Relaxed point defects in BaIn2Sb4 (Pnma)

Each is one defect in a periodic cell, named by the atoms that it adds and removes. Nearby atoms may have rearranged, and its site needn't be the most stable one. Unless it was free, the lattice is the bulk crystal's, which may come from another functional.

One interstitial Sb atom (Ba12In24Sb49, charge -3), loosely relaxed in r2SCAN+rVV10:
85
Lattice="10.237 0 0 0 13.6101 0 0 0 19.6326" pbc="T T T"
Ba 2.63 1.156 0.945
Ba 2.655 5.772 0.902
Sb 0.104 12.344 0.914
Ba 2.796 10.271 1.019
Sb 6.178 1.273 1.193
Sb 6.259 5.727 1.44
Sb 6.327 10.132 1.446
In 8.986 1.177 1.708
Sb 0.195 3.542 1.923
Sb 0.107 7.985 1.904
In 8.92 10.393 2.611
In 8.807 5.744 2.7
Sb 5.19 12.55 2.721
Sb 4.903 3.517 2.794
Sb 4.977 7.934 2.882
Sb 8.933 13.218 3.909
Sb 3.177 1.123 4.448
Sb 2.985 5.643 4.44
Sb 3.005 10.322 4.466
In 1.296 3.301 4.591
In 1.304 8.012 4.555
In 1.298 12.615 4.72
In 6.375 3.468 5.26
Sb 8.236 5.62 5.433
In 6.468 7.88 5.393
Sb 8.245 10.083 5.422
In 6.156 12.247 5.513
Sb 7.773 1.123 5.938
Sb 9.911 3.249 7.035
Sb 9.976 7.905 7.049
In 3.672 1.091 7.221
In 3.563 5.617 7.189
In 3.588 10.194 7.228
Sb 10.144 12.413 7.318
Sb 5.187 3.406 7.912
Sb 5.114 7.899 7.944
Sb 5.02 12.422 8.273
Sb 1.041 5.519 8.44
Sb 1.114 1.137 8.496
Sb 1.08 10.073 8.517
Ba 7.714 5.655 8.906
Ba 7.685 10.202 8.87
Ba 7.662 1.077 9.229
Ba 2.549 3.376 10.738
Ba 2.526 7.828 10.667
Ba 2.449 12.423 10.74
Sb 9.138 7.922 11.234
Sb 9.153 3.443 11.272
Sb 9.134 12.379 11.299
Sb 5.083 5.646 11.703
Sb 5.04 10.158 11.688
Sb 5.04 1.087 11.774
In 6.59 3.376 12.476
In 6.598 7.923 12.482
In 6.568 12.41 12.488
Sb 0.188 1.131 12.604
Sb 0.238 5.702 12.649
Sb 0.23 10.142 12.654
Sb 2.046 3.383 14.222
Sb 2.079 7.905 14.188
Sb 2.045 12.448 14.208
In 3.821 5.631 14.289
In 3.818 10.185 14.286
In 3.796 1.105 14.354
In 8.902 1.141 15.071
In 8.934 5.665 15.134
In 8.957 10.173 15.14
Sb 7.143 3.411 15.205
Sb 7.15 7.922 15.217
Sb 7.172 12.453 15.201
Sb 5.298 1.176 16.824
Sb 5.31 5.731 16.788
Sb 5.284 10.228 16.793
In 1.47 7.962 16.911
In 1.433 12.479 16.934
In 1.48 3.413 16.956
Sb 10.138 1.154 17.644
Sb 10.206 5.688 17.725
Sb 10.182 10.205 17.733
Sb 4.011 3.434 18.219
Sb 4.005 7.974 18.184
Sb 3.966 12.488 18.177
Ba 7.633 3.481 18.637
Ba 7.515 12.443 18.645
Ba 7.67 7.945 18.705

One interstitial Sb atom (Ba12In24Sb49, charge +2, atomic moments summing to 0.5 μB), relaxed in r2SCAN+rVV10:
85
Lattice="10.237 0 0 0 13.6101 0 0 0 19.6326" pbc="T T T"
Ba 2.491 1.231 0.714
Ba 2.461 5.568 0.684
Ba 2.562 10.193 0.835
Sb 6.125 1.283 1.323
Sb 6.113 5.524 1.361
Sb 6.15 10.177 1.72
Sb 0.08 7.833 1.844
Sb 0.093 12.597 1.844
Sb 10.165 3.398 1.892
In 8.962 10.222 2.425
In 8.632 1.121 2.625
In 8.637 5.679 2.626
Sb 4.712 12.779 2.623
Sb 4.607 7.483 2.791
Sb 4.812 3.385 2.888
Sb 2.98 1.163 4.399
Sb 2.979 10.207 4.372
In 1.122 3.345 4.474
Sb 2.901 5.62 4.452
In 1.193 7.963 4.522
In 1.231 12.483 4.5
Sb 6.371 10.187 4.617
In 5.992 12.993 5.231
In 6.453 3.413 5.318
In 6.066 7.417 5.303
Sb 9.104 10.179 5.288
Sb 8.187 1.114 5.387
Sb 8.244 5.658 5.393
Sb 10.002 12.552 7.034
Sb 10.046 3.367 7.086
Sb 10.023 7.834 7.093
In 3.509 10.183 7.127
In 3.546 1.16 7.174
In 3.547 5.607 7.207
Sb 5.165 3.382 7.871
Sb 5.064 7.925 7.927
Sb 5.072 12.453 7.881
Sb 1.033 10.2 8.449
Sb 1.072 1.187 8.517
Sb 1.058 5.554 8.533
Ba 7.709 10.21 8.81
Ba 7.621 1.1 8.995
Ba 7.626 5.675 8.992
Ba 2.584 7.941 10.746
Ba 2.673 3.389 10.811
Ba 2.598 12.463 10.75
Sb 9.231 3.405 11.197
Sb 9.2 7.98 11.212
Sb 9.205 12.449 11.215
Sb 5.151 1.103 11.746
Sb 5.144 5.699 11.74
Sb 5.146 10.207 11.701
In 6.675 3.408 12.422
In 6.683 7.965 12.497
In 6.687 12.451 12.505
Sb 0.262 1.131 12.606
Sb 0.26 5.7 12.6
Sb 0.281 10.223 12.639
Sb 2.089 3.402 14.229
Sb 2.113 7.935 14.24
Sb 2.107 12.465 14.25
In 3.851 1.133 14.312
In 3.86 5.658 14.31
In 3.875 10.2 14.294
In 8.981 1.129 15.085
In 8.972 5.66 15.074
In 9.014 10.2 15.134
Sb 7.209 3.394 15.156
Sb 7.245 7.948 15.23
Sb 7.25 12.46 15.238
Sb 5.394 1.132 16.785
Sb 5.392 5.703 16.784
Sb 5.405 10.218 16.811
In 1.524 3.419 16.951
In 1.554 7.965 16.971
In 1.554 12.471 16.983
Sb 10.225 1.131 17.676
Sb 10.215 5.7 17.668
Sb 10.235 10.213 17.745
Sb 4.101 3.415 18.146
Sb 4.107 7.952 18.227
Sb 4.112 12.477 18.226
Ba 7.712 3.411 18.59
Ba 7.674 7.939 18.776
Ba 7.686 12.481 18.782

Ba in place of one In atom (Ba13In23Sb48, charge +1), loosely relaxed in r2SCAN+rVV10:
84
Lattice="10.237 0 0 0 13.6101 0 0 0 19.6326" pbc="T T T"
Ba 2.561 1.162 0.894
Ba 2.577 10.265 0.865
Ba 2.549 5.744 0.957
Sb 6.162 5.711 1.416
Sb 6.167 10.23 1.398
Sb 6.176 1.157 1.452
Sb 0.012 7.981 1.91
Sb 0.02 12.492 1.922
Sb 0.046 3.42 1.971
In 8.724 1.145 2.69
In 8.72 5.702 2.651
In 8.7 10.231 2.678
Sb 4.88 3.42 2.821
Sb 4.874 7.98 2.818
Sb 4.879 12.506 2.818
Sb 3.04 1.157 4.415
Sb 3.04 5.708 4.434
Sb 3.016 10.231 4.394
In 1.298 3.438 4.548
In 1.265 7.966 4.508
In 1.273 12.506 4.51
In 6.37 3.418 5.324
In 6.376 7.945 5.317
In 6.371 12.474 5.321
Sb 8.119 1.141 5.408
Sb 8.141 5.683 5.379
Sb 8.13 10.212 5.41
Sb 9.994 3.349 7.008
Sb 9.962 7.886 6.978
Sb 9.979 12.431 6.989
In 3.582 10.187 7.13
In 3.594 1.094 7.156
In 3.569 5.669 7.176
Sb 5.092 3.381 7.889
Sb 5.12 7.938 7.904
Sb 5.118 12.441 7.908
Sb 1.05 1.097 8.397
Sb 1.022 5.643 8.416
Sb 1.036 10.168 8.378
Ba 7.659 1.111 8.882
Ba 7.594 5.595 8.858
Ba 7.67 10.172 8.958
Ba 2.589 3.341 10.675
Ba 2.554 7.876 10.687
Ba 2.536 12.397 10.688
Sb 9.129 7.726 11.081
Sb 9.155 12.497 11.205
Sb 5.16 1.076 11.343
Sb 9.142 3.355 11.272
Sb 5.078 5.632 11.738
Sb 5.085 10.189 11.762
In 6.652 7.89 12.42
Sb 0.075 10.028 12.407
In 6.613 12.509 12.418
In 6.536 3.286 12.469
Sb 0.244 1.107 12.648
Sb 0.306 5.467 12.742
Sb 2.095 3.485 14.199
Sb 2.011 7.915 14.196
Sb 1.528 12.05 14.218
In 3.853 5.723 14.327
In 3.744 10.177 14.306
Ba 3.986 0.625 14.567
In 9.005 10.287 15.039
In 8.986 1.177 15.132
Sb 7.172 3.404 15.242
In 8.969 5.705 15.167
Sb 7.232 7.958 15.179
Sb 7.222 12.532 15.204
Sb 5.407 5.807 16.802
Sb 5.339 10.301 16.778
In 1.587 3.451 16.945
In 1.544 8.001 16.951
In 1.54 12.513 17.023
Sb 5.725 1.515 17.172
Sb 0.027 1.196 17.702
Sb 0.053 5.718 17.727
Sb 10.199 10.244 17.699
Sb 4.073 8.004 18.212
Sb 4.13 12.597 18.159
Sb 4.112 3.582 18.283
Ba 7.701 7.978 18.739
Ba 7.748 12.534 18.821
Ba 7.903 3.521 18.948

Ba in place of one In atom (Ba13In23Sb48, charge -1), relaxed in r2SCAN+rVV10:
84
Lattice="10.237 0 0 0 13.6101 0 0 0 19.6326" pbc="T T T"
Ba 2.561 1.133 0.884
Ba 2.551 5.677 0.9
Ba 2.556 10.192 0.905
Sb 6.175 5.664 1.414
Sb 6.168 10.181 1.41
Sb 6.173 1.122 1.471
Sb 0.03 3.395 1.946
Sb 0.001 7.928 1.917
Sb 0.033 12.464 1.946
In 8.726 1.12 2.687
In 8.706 5.658 2.686
In 8.703 10.192 2.67
Sb 4.877 3.394 2.831
Sb 4.883 7.92 2.825
Sb 4.875 12.458 2.828
Sb 3.037 1.136 4.411
Sb 3.017 5.685 4.402
Sb 3.023 10.193 4.406
In 1.283 3.407 4.528
In 1.248 7.946 4.512
In 1.289 12.475 4.529
In 6.385 3.409 5.32
In 6.397 7.941 5.327
In 6.388 12.462 5.312
Sb 8.142 1.129 5.4
Sb 8.153 5.668 5.421
Sb 8.163 10.206 5.405
Sb 10.008 3.392 7.009
Sb 9.98 7.915 7.003
Sb 10.009 12.45 7.008
In 3.613 1.132 7.148
In 3.587 5.669 7.135
In 3.586 10.196 7.142
Sb 5.128 3.413 7.891
Sb 5.12 7.934 7.902
Sb 5.126 12.465 7.882
Sb 1.081 1.122 8.398
Sb 1.056 5.658 8.401
Sb 1.051 10.189 8.404
Ba 7.733 1.133 8.849
Ba 7.643 10.218 8.921
Ba 7.657 5.669 8.953
Ba 2.537 3.407 10.72
Ba 2.539 12.465 10.715
Ba 2.489 7.934 10.751
Sb 9.114 7.978 11.098
Sb 5.218 1.129 11.204
Sb 9.158 3.381 11.219
Sb 9.111 12.497 11.255
Sb 5.077 5.674 11.756
Sb 5.068 10.201 11.758
In 6.588 3.341 12.408
In 6.662 7.942 12.437
In 6.549 12.543 12.448
Sb 0.23 1.14 12.621
Sb 0.199 5.679 12.617
Sb 0.203 10.252 12.623
Sb 1.837 3.631 14.161
Sb 2.032 7.924 14.223
Sb 1.887 12.285 14.174
In 3.807 5.692 14.333
In 3.798 10.169 14.326
Ba 4.101 1.184 14.4
In 8.975 1.13 15.125
In 8.918 5.65 15.098
In 8.935 10.245 15.104
Sb 7.144 3.352 15.212
Sb 7.183 7.95 15.198
Sb 7.151 12.523 15.24
Sb 5.365 5.684 16.813
Sb 5.362 10.21 16.816
In 1.586 3.411 16.935
In 1.595 12.493 16.941
In 1.514 7.951 16.956
Sb 5.634 1.128 17.233
Sb 0.035 1.142 17.687
Sb 10.228 5.662 17.687
Sb 10.234 10.233 17.692
Sb 4.054 7.943 18.223
Sb 4.096 3.444 18.282
Sb 4.095 12.442 18.303
Ba 7.699 7.938 18.714
Ba 7.788 3.409 18.844
Ba 7.791 12.469 18.859

Ba in place of one Sb atom (Ba13In24Sb47, charge +1), relaxed in r2SCAN+rVV10:
84
Lattice="10.237 0 0 0 13.6101 0 0 0 19.6326" pbc="T T T"
Ba 2.536 5.686 0.909
Ba 2.532 10.194 0.919
Ba 2.591 1.131 0.967
Sb 6.177 1.127 1.398
Sb 6.151 5.709 1.435
Sb 6.147 10.145 1.436
Sb 0.02 3.397 1.926
Sb 0.002 7.932 1.892
Sb 0.018 12.465 1.927
In 8.713 1.122 2.662
In 8.71 5.663 2.664
In 8.706 10.191 2.664
Sb 4.886 3.407 2.812
Sb 4.885 12.448 2.808
Sb 4.838 7.92 2.878
Sb 3.032 1.135 4.418
Sb 3.022 5.666 4.4
Sb 3.029 10.226 4.4
In 1.261 3.398 4.521
In 1.275 7.95 4.477
In 1.261 12.491 4.52
In 6.414 3.397 5.292
In 6.41 7.933 5.334
In 6.413 12.489 5.29
Sb 8.173 1.134 5.396
Sb 8.168 5.66 5.389
Sb 8.16 10.21 5.389
Sb 10.017 3.396 7.022
Sb 9.997 7.936 6.957
Sb 10.006 12.441 7.012
In 3.605 1.13 7.144
In 3.605 5.669 7.128
In 3.606 10.203 7.127
Sb 5.151 3.401 7.865
Sb 5.116 7.939 7.898
Sb 5.152 12.476 7.865
Sb 1.082 1.113 8.422
Sb 1.064 5.698 8.374
Sb 1.066 10.165 8.373
Ba 7.709 1.141 8.912
Ba 7.661 5.705 8.868
Ba 7.661 10.193 8.879
Ba 2.648 3.473 10.562
Ba 2.664 12.399 10.601
Ba 2.619 7.941 10.688
Sb 9.247 3.515 11.028
Sb 9.275 12.396 11.025
Sb 9.189 7.944 11.163
Sb 5.168 1.135 11.69
Sb 5.136 5.673 11.75
Sb 5.148 10.2 11.757
In 6.753 3.42 12.32
In 6.765 12.471 12.313
Sb 0.224 5.692 12.498
In 6.686 7.933 12.47
Sb 0.232 10.198 12.5
Ba 9.911 1.153 13.48
Sb 2.178 3.414 14.143
Sb 2.171 12.454 14.143
In 3.877 1.122 14.222
Sb 2.103 7.942 14.219
In 3.871 5.709 14.317
In 3.876 10.167 14.319
Sb 7.17 3.576 15.125
In 9.081 5.704 15.061
In 9.081 10.161 15.064
Sb 7.181 12.301 15.111
Sb 7.262 7.932 15.206
In 7.98 1.135 16.225
Sb 5.388 5.7 16.804
Sb 5.39 10.195 16.806
Sb 5.121 1.138 16.897
In 1.491 3.398 16.858
In 1.487 12.511 16.857
In 1.592 7.952 16.966
Sb 0.021 5.677 17.676
Sb 0.02 10.224 17.675
Sb 0.037 1.147 17.89
Sb 4.031 3.428 18.216
Sb 4.018 12.455 18.214
Sb 4.09 7.951 18.269
Ba 7.72 7.946 18.733
Ba 7.684 3.527 18.895
Ba 7.678 12.358 18.899

Ba in place of one Sb atom (Ba13In24Sb47, charge +3), relaxed in r2SCAN+rVV10:
84
Lattice="10.237 0 0 0 13.6101 0 0 0 19.6326" pbc="T T T"
Ba 2.574 1.127 0.524
Ba 2.564 5.663 0.827
Ba 2.593 10.235 0.841
Sb 6.228 1.071 1.332
Sb 6.11 5.46 1.413
Sb 6.095 10.397 1.402
Sb 0.118 3.31 1.97
Sb 0.028 7.939 1.959
Sb 0.14 12.541 1.961
In 8.658 5.654 2.508
Sb 5.149 7.947 2.495
In 8.646 10.225 2.504
In 8.702 1.106 2.656
Sb 4.785 2.955 2.893
Sb 4.69 12.96 2.998
Sb 3.099 5.626 4.335
Sb 3.156 10.255 4.359
In 1.428 7.959 4.486
In 0.571 4.466 4.56
In 0.627 11.435 4.564
Ba 1.864 1.168 4.746
In 6.413 7.963 5.112
In 6.455 3.243 5.222
In 6.452 12.637 5.244
Sb 8.359 1.134 5.439
Sb 8.156 5.62 5.38
Sb 8.175 10.285 5.366
Sb 10.037 7.926 6.955
Sb 10.058 3.469 7.146
In 3.629 5.701 7.089
In 3.641 10.184 7.121
Sb 10.069 12.387 7.157
Sb 5.258 7.937 7.74
Sb 5.339 3.541 7.84
Sb 5.351 12.343 7.871
In 4.055 1.133 8.223
Sb 1.26 1.132 8.303
Sb 1.139 5.745 8.417
Sb 1.139 10.118 8.418
Ba 7.813 1.138 8.991
Ba 7.761 5.746 9.044
Ba 7.767 10.128 9.045
Ba 2.498 3.471 10.811
Ba 2.568 7.932 10.797
Ba 2.5 12.407 10.814
Sb 9.211 12.476 11.246
Sb 9.205 3.421 11.25
Sb 9.208 7.946 11.309
Sb 5.075 1.138 11.6
Sb 5.107 5.69 11.688
Sb 5.103 10.186 11.689
In 6.622 3.418 12.407
In 6.621 12.468 12.392
In 6.636 7.94 12.514
Sb 0.254 1.152 12.633
Sb 0.258 5.7 12.684
Sb 0.255 10.207 12.681
Sb 2.083 3.404 14.241
Sb 2.087 7.929 14.243
Sb 2.079 12.46 14.237
In 3.814 1.124 14.285
In 3.855 5.663 14.292
In 3.85 10.195 14.29
In 8.941 1.127 15.09
Sb 7.171 3.382 15.145
In 8.943 5.646 15.139
In 8.941 10.221 15.136
Sb 7.164 12.49 15.134
Sb 7.222 7.933 15.238
Sb 5.355 1.146 16.767
Sb 5.383 5.717 16.767
Sb 5.37 10.184 16.77
In 1.522 3.429 16.966
In 1.521 7.929 16.965
In 1.526 12.458 16.965
Sb 10.214 1.135 17.671
Sb 10.207 5.679 17.729
Sb 10.226 10.189 17.709
Sb 4.093 3.459 18.16
Sb 4.076 7.945 18.196
Sb 4.1 12.442 18.156
Ba 7.688 3.401 18.622
Ba 7.711 12.436 18.595
Ba 7.623 7.943 18.816

Ba in place of one Sb atom (Ba13In24Sb47, charge +5), relaxed in r2SCAN+rVV10:
84
Lattice="10.237 0 0 0 13.6101 0 0 0 19.6326" pbc="T T T"
Ba 2.584 1.138 0.49
Ba 2.45 10.203 0.737
Ba 2.448 5.663 0.753
Sb 6.202 1.096 1.336
Sb 6.033 5.543 1.38
Sb 5.987 10.383 1.375
Sb 0.082 3.309 1.983
Sb 10.186 7.947 1.954
Sb 0.094 12.541 1.964
In 8.616 5.645 2.526
In 8.587 10.232 2.507
In 8.655 1.107 2.67
Sb 4.887 3.272 2.78
Sb 4.842 7.966 2.758
Sb 4.846 12.606 2.855
Sb 3.068 5.683 4.347
Sb 3.118 10.197 4.383
In 1.306 7.954 4.514
In 0.567 4.449 4.566
In 0.592 11.411 4.552
Ba 1.752 1.13 4.742
In 6.458 3.298 5.223
In 6.396 7.945 5.231
Sb 8.168 10.241 5.35
In 6.482 12.572 5.259
Sb 8.302 1.137 5.448
Sb 8.153 5.64 5.376
Sb 10.017 7.92 7.006
In 3.603 5.714 7.11
In 3.617 10.16 7.148
Sb 10.061 3.455 7.164
Sb 10.064 12.393 7.156
Sb 5.312 3.554 7.821
Sb 5.226 7.931 7.825
Sb 5.318 12.336 7.85
In 4.036 1.137 8.161
Sb 1.243 1.126 8.3
Sb 1.12 5.738 8.437
Sb 1.115 10.123 8.433
Ba 7.78 1.138 9.029
Ba 7.749 5.732 9.081
Ba 7.748 10.139 9.075
Ba 2.539 3.468 10.81
Ba 2.611 7.935 10.813
Ba 2.545 12.409 10.822
Sb 9.251 12.479 11.24
Sb 9.238 3.42 11.254
Sb 9.254 7.949 11.296
Sb 5.104 1.136 11.6
Sb 5.139 5.684 11.692
Sb 5.138 10.189 11.696
In 6.65 3.409 12.411
In 6.659 12.472 12.389
In 6.676 7.938 12.485
Sb 0.287 1.16 12.643
Sb 0.29 5.703 12.681
Sb 0.287 10.217 12.681
Sb 2.125 3.406 14.235
Sb 2.121 12.459 14.239
In 3.849 1.124 14.283
In 3.891 5.668 14.292
Sb 2.127 7.933 14.264
In 3.891 10.198 14.296
In 8.966 1.124 15.089
Sb 7.193 3.384 15.149
In 8.961 5.65 15.113
In 8.955 10.223 15.112
Sb 7.181 12.492 15.134
Sb 7.234 7.933 15.209
Sb 5.387 1.154 16.766
Sb 5.427 5.705 16.762
Sb 5.412 10.193 16.777
In 1.567 3.425 16.952
In 1.563 7.938 16.98
In 1.57 12.472 16.958
Sb 0.019 1.139 17.667
Sb 10.23 5.672 17.695
Sb 0.002 10.21 17.683
Sb 4.133 3.466 18.171
Sb 4.137 7.941 18.222
Sb 4.138 12.442 18.174
Ba 7.723 3.368 18.625
Ba 7.736 12.497 18.596
Ba 7.721 7.939 18.689

Ba in place of one Sb atom (Ba13In24Sb47, charge -1), loosely relaxed in r2SCAN+rVV10:
84
Lattice="10.237 0 0 0 13.6101 0 0 0 19.6326" pbc="T T T"
Ba 2.535 5.68 0.845
Ba 2.51 10.209 0.879
Ba 2.593 1.138 0.956
Sb 6.192 1.125 1.423
Sb 6.154 5.656 1.408
Sb 6.143 10.199 1.4
Sb 0.011 3.393 1.935
Sb 10.217 7.936 1.881
Sb 0.006 12.48 1.946
In 8.7 5.656 2.639
In 8.687 10.207 2.64
In 8.71 1.133 2.695
Sb 4.877 3.389 2.821
Sb 4.867 7.912 2.82
Sb 4.88 12.462 2.815
Sb 2.99 5.662 4.366
Sb 3.005 10.222 4.382
Sb 2.985 1.137 4.452
In 1.219 3.402 4.541
In 1.259 7.949 4.456
In 1.229 12.477 4.545
In 6.406 3.387 5.292
In 6.388 7.932 5.306
In 6.396 12.496 5.295
Sb 8.167 1.128 5.444
Sb 8.166 5.654 5.377
Sb 8.148 10.211 5.38
Sb 9.983 7.944 6.948
Sb 9.99 3.41 7.068
In 3.542 5.651 7.095
In 3.545 10.221 7.108
Sb 9.984 12.434 7.063
In 3.545 1.135 7.182
Sb 5.035 7.939 7.848
Sb 5.125 3.406 7.858
Sb 5.118 12.478 7.862
Sb 1.034 5.714 8.403
Sb 1.037 10.141 8.41
Sb 1.042 1.111 8.534
Ba 7.569 5.786 8.818
Ba 7.565 10.127 8.844
Ba 7.644 1.144 8.988
Ba 2.721 3.541 10.579
Ba 2.718 12.332 10.621
Ba 2.618 7.928 10.786
Sb 9.136 3.71 10.947
Sb 9.173 12.211 10.958
Sb 9.207 7.945 11.187
Sb 5.144 1.129 11.746
Sb 5.163 5.666 11.774
Sb 5.157 10.204 11.795
In 6.767 3.393 12.454
In 6.699 7.937 12.481
In 6.774 12.483 12.453
Sb 0.218 5.708 12.566
Sb 0.237 10.179 12.575
Ba 0.193 1.176 12.718
Sb 2.212 3.43 14.207
Sb 2.161 12.444 14.209
In 3.902 1.115 14.337
Sb 2.118 7.939 14.273
In 3.9 5.702 14.352
In 3.875 10.181 14.366
In 8.965 5.673 15.097
In 8.969 10.179 15.097
Sb 7.2 7.924 15.221
Sb 7.168 12.404 15.25
Sb 7.134 3.478 15.252
In 8.917 1.14 15.541
Sb 5.37 5.624 16.835
Sb 5.394 10.301 16.82
Sb 5.301 1.135 16.892
In 1.469 3.358 16.924
In 1.467 12.526 16.938
In 1.585 7.949 17.021
Sb 10.223 5.673 17.684
Sb 10.211 10.205 17.684
Sb 0.052 1.138 18.076
Sb 4.004 3.384 18.227
Sb 4.011 12.49 18.231
Sb 4.065 7.978 18.324
Ba 7.66 3.407 18.723
Ba 7.637 7.937 18.697
Ba 7.672 12.469 18.735

Ba in place of one Sb atom (Ba13In24Sb47, charge -3), loosely relaxed in r2SCAN+rVV10:
84
Lattice="10.237 0 0 0 13.6101 0 0 0 19.6326" pbc="T T T"
Ba 2.587 10.207 0.939
Ba 2.43 1.117 0.975
Ba 2.625 5.645 0.954
Sb 6.252 6.332 1.32
Sb 6.23 9.617 1.334
Sb 6.13 1.079 1.351
Sb 0.172 7.915 1.908
Sb 10.209 12.425 1.906
Sb 10.231 3.424 1.972
Sb 5.323 3.662 2.355
Sb 5.23 12.177 2.48
In 8.699 1.109 2.61
In 8.727 5.746 2.58
In 8.733 10.097 2.555
Sb 4.527 7.938 3.19
Sb 2.895 5.613 4.427
Sb 2.885 10.3 4.426
Ba 4.505 1.182 4.494
In 1.496 13.035 4.513
In 1.474 2.891 4.601
In 1.248 7.957 4.622
In 6.496 3.712 5.157
In 6.488 12.213 5.225
Sb 8.101 1.146 5.361
Sb 8.325 5.799 5.379
In 6.407 7.948 5.385
Sb 8.327 10.102 5.354
Sb 9.848 3.347 7.025
Sb 9.896 12.497 6.991
In 2.835 1.105 7.114
In 3.533 5.653 7.137
In 3.533 10.189 7.128
Sb 10.024 7.921 7.195
Sb 5.017 3.315 7.687
Sb 4.992 12.538 7.74
Sb 5.071 7.93 7.936
Sb 1.017 5.601 8.477
Sb 1.025 10.261 8.474
Sb 0.585 1.121 8.775
Ba 7.571 10.27 8.815
Ba 7.393 1.123 8.894
Ba 7.552 5.587 8.853
Ba 2.605 3.385 10.673
Ba 2.55 7.934 10.673
Ba 2.58 12.488 10.691
Sb 9.145 3.401 11.229
Sb 9.16 7.953 11.162
Sb 9.145 12.486 11.223
Sb 5.104 5.65 11.744
Sb 5.094 10.23 11.737
Sb 5.112 1.136 11.786
In 6.637 7.949 12.413
Sb 0.239 1.153 12.64
In 6.653 3.403 12.574
Sb 0.193 5.687 12.583
Sb 0.206 10.228 12.598
In 6.652 12.477 12.558
Sb 2.09 3.378 14.198
Sb 2.069 7.929 14.192
Sb 2.099 12.469 14.217
In 3.831 5.668 14.332
In 3.836 10.179 14.333
In 3.86 1.121 14.37
In 8.991 1.131 15.147
In 8.986 5.688 15.115
In 8.982 10.202 15.116
Sb 7.179 7.946 15.152
Sb 7.244 3.407 15.31
Sb 7.229 12.477 15.295
Sb 5.348 5.676 16.837
Sb 5.346 10.222 16.835
Sb 5.411 1.157 16.855
In 1.542 3.361 16.938
In 1.548 7.943 16.947
In 1.547 12.549 16.957
Sb 0.038 5.629 17.686
Sb 0.048 10.259 17.68
Sb 10.19 1.149 17.754
Sb 4.059 3.393 18.229
Sb 4.055 7.946 18.229
Sb 4.067 12.501 18.244
Ba 7.909 7.956 18.506
Ba 7.675 3.529 19.009
Ba 7.668 12.363 18.961

Ba in place of one Sb atom (Ba13In24Sb47, charge +2, atomic moments summing to 0.5 μB), relaxed in r2SCAN+rVV10:
84
Lattice="10.237 0 0 0 13.6101 0 0 0 19.6326" pbc="T T T"
Ba 2.549 1.125 0.533
Ba 2.557 5.666 0.838
Ba 2.6 10.239 0.866
Sb 6.216 1.072 1.317
Sb 6.104 5.473 1.381
Sb 6.102 10.345 1.353
Sb 0.103 3.325 1.972
Sb 0.047 7.945 1.952
Sb 0.123 12.527 1.963
In 8.649 5.676 2.499
Sb 5.106 7.938 2.477
In 8.631 10.207 2.502
In 8.695 1.105 2.645
Sb 4.789 2.972 2.872
Sb 4.645 13.004 2.999
Sb 3.087 5.619 4.353
Sb 3.146 10.278 4.374
In 1.431 7.965 4.49
In 0.544 4.484 4.571
In 0.597 11.431 4.585
Ba 1.856 1.185 4.776
In 6.372 7.965 5.093
In 6.461 3.262 5.207
In 6.432 12.628 5.216
Sb 8.134 5.656 5.347
Sb 8.141 10.255 5.349
Sb 8.342 1.128 5.421
Sb 10.028 7.934 6.944
Sb 9.998 3.484 7.135
In 3.623 5.671 7.114
In 3.648 10.213 7.14
Sb 10.042 12.403 7.166
Sb 5.235 7.932 7.738
Sb 5.334 3.504 7.806
Sb 5.378 12.358 7.838
Sb 1.258 1.146 8.249
Sb 1.112 5.724 8.412
Sb 1.136 10.13 8.419
In 4.067 1.112 8.453
Ba 7.827 1.14 8.981
Ba 7.733 5.735 9
Ba 7.756 10.132 9.011
Ba 2.506 3.455 10.8
Ba 2.575 7.93 10.762
Ba 2.522 12.414 10.8
Sb 9.208 3.431 11.245
Sb 9.215 12.467 11.241
Sb 9.208 7.942 11.29
Sb 5.095 1.135 11.689
Sb 5.111 5.684 11.692
Sb 5.113 10.188 11.69
In 6.64 3.422 12.425
In 6.642 12.459 12.414
In 6.643 7.938 12.504
Sb 0.255 1.15 12.627
Sb 0.271 5.7 12.67
Sb 0.27 10.205 12.664
Sb 2.093 3.395 14.241
Sb 2.101 7.926 14.224
Sb 2.101 12.466 14.229
In 3.846 1.127 14.33
In 3.862 5.653 14.293
In 3.86 10.196 14.287
In 8.945 1.125 15.088
In 8.961 5.642 15.133
In 8.96 10.219 15.13
Sb 7.186 3.388 15.165
Sb 7.233 7.929 15.229
Sb 7.178 12.481 15.156
Sb 5.369 1.143 16.814
Sb 5.391 5.718 16.771
Sb 5.382 10.178 16.768
In 1.535 7.933 16.948
In 1.54 3.431 16.967
In 1.538 12.454 16.954
Sb 10.227 1.133 17.665
Sb 10.224 5.683 17.721
Sb 0.001 10.185 17.706
Sb 4.104 3.461 18.182
Sb 4.077 7.945 18.191
Sb 4.104 12.432 18.167
Ba 7.713 3.401 18.637
Ba 7.725 12.427 18.617
Ba 7.633 7.94 18.807
